Relaxed structures: I4/mmm Ba4Sb2O(001) on P63/mmc BN(0001)

3 cells of Ba4Sb2O(001) on 15 of BN(0001), with [1-10] along [11-20]; the film is strained by +1.1% and −2.7% in the plane and +0.7% along its normal. The learned potential PET-MAD placed the film on the substrate, for up to three pairs of terminations. DFT then relaxed up to 6 Å on each side of the interface, with the rest of the substrate held and the rest of the film rigid, and the same atoms of each slab alone.

The interface (90 B, 36 Ba, 90 N, 9 O and 18 Sb atoms), relaxed in r2SCAN+rVV10:
243
Lattice="-7.5069 0 0 3.7534 -10.8352 0 0 0 57.6" pbc="T T F"
N -2.486 -10.113 6.505
N 0.016 -10.113 6.505
N 2.519 -10.113 6.505
B -3.737 -9.39 6.506
B -1.235 -9.39 6.506
B 1.268 -9.39 6.506
N -3.737 -7.946 6.505
N -1.235 -7.946 6.505
N 1.268 -7.946 6.505
B -4.988 -7.223 6.506
B -2.486 -7.223 6.506
B 0.017 -7.223 6.506
N -4.988 -5.779 6.505
N -2.486 -5.779 6.505
N 0.016 -5.779 6.505
B -3.737 -5.056 6.506
B -1.235 -5.056 6.506
B 1.268 -5.056 6.506
N -6.239 -3.611 6.505
N -3.737 -3.611 6.505
N -1.235 -3.611 6.505
B -4.988 -2.889 6.506
B -2.486 -2.889 6.506
B 0.017 -2.889 6.506
N -4.988 -1.444 6.505
N -2.486 -1.444 6.505
N 0.016 -1.444 6.505
B -6.239 -0.722 6.506
B -3.737 -0.722 6.506
B -1.234 -0.722 6.506
B -2.512 -10.122 9.829
B -0.01 -10.122 9.829
B 2.493 -10.122 9.829
N -3.763 -9.4 9.829
N -1.261 -9.4 9.829
N 1.241 -9.4 9.829
B -3.763 -7.955 9.829
B -1.261 -7.955 9.829
B 1.242 -7.955 9.829
N -2.512 -7.233 9.829
N -0.01 -7.233 9.829
N 2.493 -7.233 9.829
B -5.014 -5.788 9.829
B -2.512 -5.788 9.829
B -0.01 -5.788 9.829
N -3.763 -5.066 9.829
N -1.261 -5.066 9.829
N 1.241 -5.066 9.829
B -3.763 -3.621 9.829
B -1.261 -3.621 9.829
B 1.242 -3.621 9.829
N -5.014 -2.898 9.829
N -2.512 -2.898 9.829
N -0.01 -2.898 9.829
B -5.014 -1.454 9.829
B -2.512 -1.454 9.829
B -0.01 -1.454 9.829
N -6.266 -0.732 9.829
N -3.763 -0.732 9.829
N -1.261 -0.732 9.829
N -2.502 -10.113 13.197
N 0 -10.113 13.197
N 2.502 -10.113 13.197
B -3.753 -9.39 13.197
B -1.251 -9.39 13.197
B 1.251 -9.39 13.197
N -3.753 -7.946 13.197
N -1.251 -7.946 13.197
N 1.251 -7.946 13.197
B -2.502 -7.223 13.197
B 0 -7.223 13.197
B 2.502 -7.223 13.197
N -5.005 -5.779 13.197
N -2.502 -5.779 13.197
N 0 -5.779 13.197
B -3.753 -5.056 13.197
B -1.251 -5.056 13.197
B 1.251 -5.056 13.197
N -3.753 -3.612 13.197
N -1.251 -3.612 13.197
N 1.251 -3.612 13.197
B -5.005 -2.889 13.197
B -2.502 -2.889 13.197
B 0 -2.889 13.197
N -5.005 -1.445 13.197
N -2.502 -1.445 13.197
N 0 -1.445 13.197
B -6.256 -0.722 13.197
B -3.753 -0.722 13.197
B -1.251 -0.722 13.197
B -2.502 -10.113 16.433
B 0 -10.113 16.433
B 2.502 -10.113 16.433
N -3.753 -9.39 16.433
N -1.251 -9.39 16.433
N 1.251 -9.39 16.433
B -3.753 -7.946 16.433
B -1.251 -7.946 16.433
B 1.251 -7.946 16.433
N -2.502 -7.223 16.433
N 0 -7.223 16.433
N 2.502 -7.223 16.433
B -5.005 -5.779 16.433
B -2.502 -5.779 16.433
B 0 -5.779 16.433
N -3.753 -5.056 16.433
N -1.251 -5.056 16.433
N 1.251 -5.056 16.433
B -3.753 -3.612 16.433
B -1.251 -3.612 16.433
B 1.251 -3.612 16.433
N -5.005 -2.889 16.433
N -2.502 -2.889 16.433
N 0 -2.889 16.433
B -5.005 -1.445 16.433
B -2.502 -1.445 16.433
B 0 -1.445 16.433
N -6.256 -0.722 16.433
N -3.753 -0.722 16.433
N -1.251 -0.722 16.433
N -2.497 -10.109 19.763
N 0.005 -10.108 19.763
N 2.507 -10.108 19.763
B -3.748 -9.386 19.764
B -1.246 -9.386 19.762
B 1.256 -9.386 19.763
N -3.748 -7.942 19.759
N -1.246 -7.942 19.764
N 1.256 -7.941 19.763
B -4.999 -7.219 19.762
B -2.497 -7.219 19.761
B 0.005 -7.219 19.761
N -4.999 -5.774 19.762
N -2.497 -5.775 19.76
N 0.005 -5.774 19.759
B -3.748 -5.052 19.759
B -1.246 -5.052 19.761
B 1.256 -5.052 19.76
N -6.251 -3.607 19.76
N -3.748 -3.607 19.761
N -1.246 -3.607 19.759
B -5 -2.885 19.761
B -2.497 -2.885 19.76
B 0.005 -2.885 19.76
N -5 -1.44 19.76
N -2.497 -1.44 19.761
N 0.005 -1.44 19.765
B -6.25 -0.718 19.762
B -3.749 -0.718 19.763
B -1.247 -0.718 19.762
N -3.76 -9.393 23.05
N -1.258 -5.058 23.049
N -3.76 -0.724 23.037
B -2.514 -10.113 23.093
B -0.005 -10.121 23.081
B 2.499 -10.109 23.104
N -1.257 -9.391 23.123
N 1.243 -9.391 23.105
B -3.761 -7.95 23.082
B -1.26 -7.944 23.084
B 1.248 -7.946 23.093
N -2.509 -7.225 23.072
N -0.007 -7.226 23.117
N 2.496 -7.224 23.058
B -5.015 -5.784 23.062
B -2.502 -5.782 23.076
B -0.009 -5.776 23.105
N -3.76 -5.058 23.115
N 1.247 -5.058 23.075
B -3.759 -3.607 23.079
B -1.258 -3.618 23.083
B 1.247 -3.614 23.084
N -5.011 -2.892 23.07
N -2.507 -2.89 23.079
N -0.006 -2.889 23.094
B -5.007 -1.446 23.09
B -2.514 -1.446 23.087
B -0.003 -1.446 23.071
N -6.263 -0.724 23.092
N -1.256 -0.724 23.125
Ba -0.43 -8.658 26.418
Ba -4.21 -5.052 26.437
Ba -0.445 -1.453 26.427
Sb -4.201 -8.664 26.956
Sb -0.449 -5.054 26.959
Sb -4.2 -1.443 26.956
O -0.446 -8.665 29.061
O -4.203 -5.053 29.077
O -0.448 -1.443 29.063
Ba -2.323 -10.47 29.4
Ba 1.43 -10.472 29.407
Ba -2.325 -6.862 29.41
Ba 1.428 -6.861 29.416
Ba -6.08 -3.247 29.418
Ba -2.326 -3.248 29.413
Sb -4.2 -8.666 32.072
Sb -0.447 -5.054 32.072
Sb -4.2 -1.442 32.072
Ba -0.451 -8.665 32.681
Ba -4.204 -5.053 32.681
Ba -0.451 -1.441 32.681
Ba -4.204 -8.664 35.583
Ba -0.45 -5.052 35.583
Ba -4.204 -1.44 35.583
Sb -0.452 -8.665 36.193
Sb -4.206 -5.053 36.193
Sb -0.452 -1.442 36.193
Ba -2.326 -10.471 38.721
Ba 1.429 -10.472 38.72
O -4.202 -8.664 38.723
Ba -2.324 -6.86 38.72
Ba 1.427 -6.859 38.721
O -0.449 -5.052 38.723
Ba -6.078 -3.248 38.72
Ba -2.326 -3.248 38.721
O -4.202 -1.44 38.723
Sb -0.447 -8.666 41.25
Sb -4.2 -5.054 41.25
Sb -0.447 -1.442 41.25
Ba -4.204 -8.665 41.859
Ba -0.451 -5.053 41.859
Ba -4.204 -1.441 41.859
Ba -0.45 -8.664 44.761
Ba -4.204 -5.052 44.761
Ba -0.45 -1.44 44.761
Sb -4.206 -8.665 45.371
Sb -0.452 -5.053 45.371
Sb -4.206 -1.442 45.371
Ba -2.325 -10.474 48.024
Ba 1.429 -10.471 48.024
Ba -2.325 -6.859 48.024
Ba 1.428 -6.862 48.024
Ba -2.325 -3.25 48.024
Ba -6.078 -3.248 48.024
O -0.445 -8.662 48.395
O -4.198 -5.051 48.395
O -0.445 -1.439 48.395
Sb -4.202 -8.667 50.46
Sb -0.448 -5.055 50.46
Sb -4.202 -1.443 50.46
Ba -0.449 -8.665 51.035
Ba -4.202 -5.053 51.035
Ba -0.448 -1.441 51.035

The strained slab of I4/mmm Ba4Sb2O(001) alone (36 Ba, 9 O and 18 Sb atoms), relaxed in r2SCAN+rVV10:
63
Lattice="-7.5069 0 0 3.7534 -10.8352 0 0 0 38.4" pbc="T T F"
Ba -0.452 -8.665 6.91
Ba -4.202 -5.054 6.91
Ba -0.45 -1.442 6.91
Sb -4.203 -8.665 7.439
Sb -0.45 -5.054 7.44
Sb -4.204 -1.442 7.439
O -0.45 -8.665 9.532
O -4.203 -5.053 9.533
O -0.45 -1.441 9.532
Ba -2.326 -10.473 9.886
Ba 1.426 -10.471 9.886
Ba -2.326 -6.859 9.889
Ba 1.429 -6.861 9.886
Ba -6.082 -3.249 9.887
Ba -2.328 -3.248 9.887
Sb -4.205 -8.665 12.549
Sb -0.451 -5.053 12.549
Sb -4.205 -1.442 12.549
Ba -0.455 -8.664 13.158
Ba -4.208 -5.052 13.158
Ba -0.455 -1.441 13.158
Ba -4.208 -8.663 16.06
Ba -0.455 -5.051 16.06
Ba -4.208 -1.44 16.06
Sb -0.457 -8.665 16.67
Sb -4.21 -5.053 16.67
Sb -0.457 -1.441 16.67
Ba -2.33 -10.47 19.198
Ba 1.425 -10.471 19.197
O -4.206 -8.663 19.2
Ba -2.329 -6.859 19.197
Ba 1.423 -6.859 19.198
O -0.453 -5.051 19.2
Ba -6.082 -3.248 19.197
Ba -2.33 -3.247 19.198
O -4.206 -1.439 19.2
Sb -0.451 -8.665 21.727
Sb -4.205 -5.053 21.727
Sb -0.451 -1.442 21.727
Ba -4.208 -8.664 22.336
Ba -0.455 -5.052 22.336
Ba -4.208 -1.441 22.336
Ba -0.455 -8.663 25.238
Ba -4.208 -5.051 25.238
Ba -0.455 -1.44 25.238
Sb -4.21 -8.665 25.848
Sb -0.457 -5.053 25.848
Sb -4.21 -1.441 25.848
Ba -2.329 -10.473 28.501
Ba 1.424 -10.47 28.501
Ba -2.329 -6.859 28.501
Ba 1.424 -6.861 28.501
Ba -6.082 -3.247 28.501
Ba -2.329 -3.25 28.501
O -0.449 -8.662 28.871
O -4.203 -5.05 28.871
O -0.449 -1.438 28.871
Sb -4.206 -8.666 30.937
Sb -0.452 -5.054 30.937
Sb -4.206 -1.443 30.937
Ba -0.453 -8.664 31.512
Ba -4.206 -5.052 31.512
Ba -0.453 -1.44 31.512
